Relaxed structures: P-6m2 MoP(10-11) on Pmc21 AlGaN2(010) [wurtzite (10-10)]

7 cells of MoP(10-11) on 6 of AlGaN2(010), with [01-1-1] along [100]; the film is strained by +4.1% and −3.8% in the plane and +0.1% along its normal. The learned potential PET-MAD placed the film on the substrate, for up to three pairs of terminations. DFT then relaxed up to 6 Å on each side of the interface, with the rest of the substrate held and the rest of the film rigid, and the same atoms of each slab alone.

The interface (48 Al, 48 Ga, 42 Mo, 96 N and 42 P atoms), relaxed in r2SCAN+rVV10:
276
Lattice="-6.2829 0 0 -3.1415 -15.2632 0 0 0 46.08" pbc="T T F"
N -6.283 -13.299 6.689
N -3.141 -13.299 6.689
N -6.283 -8.211 6.689
N -3.141 -8.211 6.689
N -6.283 -3.123 6.689
N -3.141 -3.123 6.689
Ga -6.283 -15.093 6.902
Ga -3.142 -15.093 6.902
Ga -6.283 -10.006 6.902
Ga -3.142 -10.006 6.902
Ga -6.283 -4.918 6.902
Ga -3.142 -4.918 6.902
Al -7.853 -12.732 7.451
Al -4.711 -12.732 7.451
Al -7.853 -7.644 7.451
Al -4.711 -7.644 7.451
Al -4.711 -2.557 7.451
Al -1.57 -2.557 7.451
N -7.853 -10.841 7.558
N -4.712 -10.841 7.558
N -4.712 -5.753 7.558
N -1.57 -5.753 7.558
N -4.712 -0.666 7.558
N -1.57 -0.666 7.558
N -7.854 -13.368 9.293
N -4.713 -13.368 9.293
N -7.854 -8.281 9.293
N -4.713 -8.281 9.293
N -4.713 -3.193 9.293
N -1.571 -3.193 9.293
Al -7.854 -15.251 9.377
Al -4.712 -15.251 9.377
Al -7.854 -10.164 9.377
Al -4.712 -10.164 9.377
Al -4.712 -5.076 9.377
Al -1.571 -5.076 9.377
Ga -6.283 -12.733 10.22
Ga -3.142 -12.733 10.22
N -6.283 -10.764 10.202
N -3.142 -10.764 10.202
Ga -6.283 -7.645 10.22
Ga -3.142 -7.645 10.22
N -6.283 -5.677 10.202
N -3.142 -5.677 10.202
Ga -6.283 -2.558 10.22
Ga -3.142 -2.558 10.22
N -6.283 -0.589 10.202
N -3.142 -0.589 10.202
Ga -6.283 -15.261 12.06
Ga -3.142 -15.261 12.06
N -6.283 -13.3 12.089
N -3.142 -13.3 12.089
Ga -6.283 -10.173 12.06
Ga -3.142 -10.173 12.06
N -6.283 -8.212 12.089
N -3.142 -8.212 12.089
Ga -6.283 -5.086 12.06
Ga -3.142 -5.086 12.06
N -6.283 -3.124 12.089
N -3.142 -3.124 12.089
Al -7.854 -12.719 12.961
Al -4.712 -12.719 12.961
N -7.854 -10.831 12.999
N -4.712 -10.831 12.999
Al -4.712 -7.631 12.961
Al -1.571 -7.631 12.961
N -4.712 -5.743 12.999
N -1.571 -5.743 12.999
Al -4.712 -2.544 12.961
Al -1.571 -2.544 12.961
N -4.712 -0.655 12.999
N -1.571 -0.655 12.999
N -7.854 -13.374 14.726
N -4.712 -13.374 14.726
N -7.854 -8.287 14.726
N -4.712 -8.287 14.726
N -4.712 -3.199 14.726
N -1.571 -3.199 14.726
Al -7.854 -10.175 14.764
Al -4.712 -10.175 14.764
Al -4.712 -5.088 14.764
Al -1.571 -5.088 14.764
Al -4.712 0 14.764
Al -1.571 0 14.764
N -6.283 -10.756 15.636
N -3.142 -10.756 15.636
N -6.283 -5.668 15.636
N -3.142 -5.668 15.636
N -6.283 -0.58 15.636
N -3.142 -0.58 15.636
Ga -6.283 -12.717 15.665
Ga -3.142 -12.717 15.665
Ga -6.283 -7.629 15.665
Ga -3.142 -7.629 15.665
Ga -6.283 -2.542 15.665
Ga -3.142 -2.542 15.665
Ga -6.283 -15.261 17.495
Ga -3.142 -15.261 17.495
N -6.283 -13.3 17.524
N -3.142 -13.3 17.524
Ga -6.283 -10.173 17.495
Ga -3.142 -10.173 17.495
N -6.283 -8.212 17.524
N -3.142 -8.212 17.524
Ga -6.283 -5.086 17.495
Ga -3.142 -5.086 17.495
N -6.283 -3.124 17.524
N -3.142 -3.124 17.524
Al -7.854 -12.719 18.396
Al -4.712 -12.719 18.396
N -7.854 -10.831 18.434
N -4.712 -10.831 18.434
Al -4.712 -7.631 18.396
Al -1.571 -7.631 18.396
N -4.712 -5.743 18.434
N -1.571 -5.743 18.434
Al -4.712 -2.544 18.396
Al -1.571 -2.544 18.396
N -4.712 -0.655 18.434
N -1.571 -0.655 18.434
N -7.854 -13.374 20.161
N -4.712 -13.374 20.161
Al -7.854 -10.175 20.199
Al -4.712 -10.175 20.199
N -7.854 -8.287 20.161
N -4.712 -8.287 20.161
Al -4.712 -5.088 20.199
Al -1.571 -5.088 20.199
N -4.712 -3.199 20.161
N -1.571 -3.199 20.161
Al -4.712 0 20.199
Al -1.571 0 20.199
Ga -6.283 -12.717 21.1
Ga -3.142 -12.717 21.1
N -6.283 -10.756 21.071
N -3.142 -10.756 21.071
Ga -6.283 -7.629 21.1
Ga -3.142 -7.629 21.1
N -6.283 -5.668 21.071
N -3.142 -5.668 21.071
Ga -6.283 -2.542 21.1
Ga -3.142 -2.542 21.1
N -6.283 -0.58 21.071
N -3.142 -0.58 21.071
Ga -6.246 -15.259 22.927
N -6.297 -13.304 22.926
N -3.162 -13.307 22.945
Ga -6.319 -10.169 22.942
Ga -3.195 -10.176 22.938
N -3.163 -8.217 22.947
Ga -6.265 -5.088 22.924
Ga -3.11 -5.088 22.923
Ga -6.273 -0.004 22.947
N -6.314 -8.21 22.963
N -6.25 -3.126 22.962
N -3.091 -3.131 22.953
Al -7.865 -12.705 23.776
Al -4.744 -12.723 23.802
Al -4.729 -7.64 23.813
Al -1.608 -7.634 23.84
N -4.688 -5.749 23.834
Al -4.663 -2.534 23.801
Al -1.528 -2.542 23.844
N -4.668 -0.654 23.841
N -7.904 -10.822 23.86
N -4.768 -10.835 23.899
N -1.541 -5.736 23.879
N -1.556 -0.663 23.92
N -7.837 -13.376 25.507
N -4.797 -13.436 25.529
Al -7.776 -15.233 25.598
N -7.969 -8.312 25.615
N -4.744 -8.337 25.559
Al -4.616 -5.071 25.578
N -4.598 -3.194 25.552
N -1.495 -3.188 25.648
Al -8.011 -10.229 25.66
Al -4.817 -10.226 25.73
Al -1.519 -5.081 25.659
Al -1.534 -0.035 25.742
Ga -3.182 -12.871 26.367
N -6.191 -5.706 26.446
N -3.084 -5.664 26.446
Ga -6.337 -12.695 26.528
N -3.264 -10.947 26.517
Ga -6.339 -7.738 26.491
Ga -6.131 -2.511 26.52
Ga -3.081 -2.483 26.543
N -6.138 -0.579 26.461
N -6.46 -10.718 26.575
Ga -3.242 -7.614 26.575
N -3.163 -0.519 26.678
P -5.727 -5.316 28.151
Mo -4.917 -0.976 28.493
Mo -7.205 -9.832 28.606
Mo -3.249 -5.727 28.606
Mo -5.764 -14.287 28.65
P -8.154 -13.793 28.742
Mo -3.333 -11.856 28.688
Mo -0.864 -3.383 28.775
P -3.256 -3.122 28.838
P -3.438 -9.433 28.854
Mo -5.132 -7.652 28.862
P -7.634 -7.353 28.89
P -1.012 -0.874 28.916
P -5.687 -11.847 28.962
Mo -3.37 -14.492 30.633
Mo -7.359 -12.352 30.665
Mo -5.069 -10.138 30.713
Mo -2.829 -7.99 30.745
Mo -6.952 -5.794 30.679
Mo -4.75 -3.626 30.707
Mo -2.51 -1.488 30.714
P -4.888 -1.124 30.934
P -5.755 -14.262 31.012
P -7.46 -9.88 31.014
P -3.07 -5.482 31.021
P -3.476 -12.009 31.06
P -5.274 -7.651 31.13
P -0.806 -3.338 31.056
Mo -7.26 -14.88 32.79
Mo -4.996 -12.708 32.805
Mo -2.727 -10.504 32.805
Mo -6.799 -8.339 32.828
Mo -4.548 -6.124 32.814
Mo -2.325 -3.962 32.799
Mo -6.363 -1.778 32.784
P -3.358 -14.569 33.084
P -7.388 -12.404 33.102
P -5.137 -10.215 33.12
P -2.901 -8.024 33.148
P -6.961 -5.847 33.102
P -4.71 -3.637 33.11
P -2.469 -1.491 33.114
Mo -4.87 -15.218 34.887
Mo -8.909 -13.037 34.887
Mo -6.665 -10.857 34.887
Mo -4.421 -8.676 34.887
Mo -2.177 -6.496 34.887
Mo -6.216 -4.315 34.887
Mo -3.972 -2.135 34.887
P -7.255 -14.905 35.234
P -5.011 -12.725 35.234
P -2.768 -10.544 35.234
P -6.807 -8.364 35.234
P -4.563 -6.183 35.234
P -2.319 -4.003 35.234
P -6.358 -1.822 35.234
Mo -6.536 -13.364 36.981
Mo -4.292 -11.184 36.981
Mo -2.049 -9.003 36.981
Mo -6.088 -6.823 36.981
Mo -3.844 -4.642 36.981
Mo -1.6 -2.462 36.981
Mo -5.639 -0.281 36.981
P -4.898 -15.206 37.317
P -8.937 -13.026 37.317
P -6.693 -10.845 37.317
P -4.449 -8.665 37.317
P -2.205 -6.484 37.317
P -6.244 -4.304 37.317
P -4 -2.123 37.317
Mo -4.219 -13.621 38.963
Mo -8.258 -11.441 38.963
Mo -6.014 -9.26 38.963
Mo -3.771 -7.08 38.963
Mo -1.527 -4.899 38.963
Mo -5.566 -2.719 38.963
Mo -3.322 -0.538 38.963
P -6.608 -13.364 39.464
P -4.364 -11.184 39.464
P -2.12 -9.004 39.464
P -6.159 -6.823 39.464
P -3.915 -4.643 39.464
P -1.671 -2.462 39.464
P -5.71 -0.282 39.464

The strained slab of P-6m2 MoP(10-11) alone (42 Mo and 42 P atoms), relaxed in r2SCAN+rVV10:
84
Lattice="-6.2829 0 0 -3.1415 -15.2632 0 0 0 24" pbc="T T F"
P -8.113 -13.835 6.581
P -5.869 -11.655 6.581
P -3.625 -9.474 6.581
P -7.664 -7.294 6.581
P -5.42 -5.113 6.581
P -3.176 -2.933 6.581
P -0.932 -0.752 6.581
Mo -5.682 -14.134 6.668
Mo -3.438 -11.954 6.668
Mo -7.477 -9.773 6.668
Mo -5.233 -7.593 6.668
Mo -2.989 -5.412 6.668
Mo -0.745 -3.232 6.668
Mo -4.784 -1.051 6.668
Mo -3.352 -14.438 8.58
Mo -7.391 -12.258 8.58
Mo -5.147 -10.077 8.58
Mo -2.903 -7.897 8.58
Mo -6.942 -5.716 8.58
Mo -4.699 -3.536 8.58
Mo -2.455 -1.355 8.58
P -5.748 -14.143 8.935
P -3.504 -11.963 8.935
P -7.543 -9.783 8.935
P -5.3 -7.602 8.935
P -3.056 -5.422 8.935
P -0.812 -3.241 8.935
P -4.851 -1.061 8.935
Mo -7.259 -14.787 10.701
Mo -5.015 -12.606 10.701
Mo -2.771 -10.426 10.701
Mo -6.81 -8.245 10.701
Mo -4.566 -6.065 10.701
Mo -2.322 -3.884 10.701
Mo -6.361 -1.704 10.701
P -3.37 -14.484 10.995
P -7.409 -12.303 10.995
P -5.165 -10.123 10.995
P -2.921 -7.942 10.995
P -6.96 -5.762 10.995
P -4.717 -3.582 10.995
P -2.473 -1.401 10.995
Mo -4.888 -15.126 12.779
Mo -8.927 -12.945 12.779
Mo -6.683 -10.765 12.779
Mo -4.439 -8.584 12.779
Mo -2.195 -6.404 12.779
Mo -6.234 -4.223 12.779
Mo -3.99 -2.043 12.779
P -7.273 -14.813 13.126
P -5.029 -12.633 13.126
P -2.785 -10.452 13.126
P -6.824 -8.272 13.126
P -4.58 -6.091 13.126
P -2.337 -3.911 13.126
P -6.376 -1.73 13.126
Mo -6.554 -13.272 14.873
Mo -4.31 -11.092 14.873
Mo -2.066 -8.911 14.873
Mo -6.105 -6.731 14.873
Mo -3.861 -4.551 14.873
Mo -1.617 -2.37 14.873
Mo -5.657 -0.19 14.873
P -4.916 -15.114 15.21
P -2.672 -12.934 15.21
P -6.711 -10.754 15.21
P -4.467 -8.573 15.21
P -2.223 -6.393 15.21
P -6.262 -4.212 15.21
P -4.018 -2.032 15.21
Mo -4.237 -13.529 16.855
Mo -8.276 -11.349 16.855
Mo -6.032 -9.168 16.855
Mo -3.788 -6.988 16.855
Mo -1.544 -4.807 16.855
Mo -5.583 -2.627 16.855
Mo -3.34 -0.446 16.855
P -6.626 -13.273 17.356
P -4.382 -11.092 17.356
P -2.138 -8.912 17.356
P -6.177 -6.731 17.356
P -3.933 -4.551 17.356
P -1.689 -2.37 17.356
P -5.728 -0.19 17.356
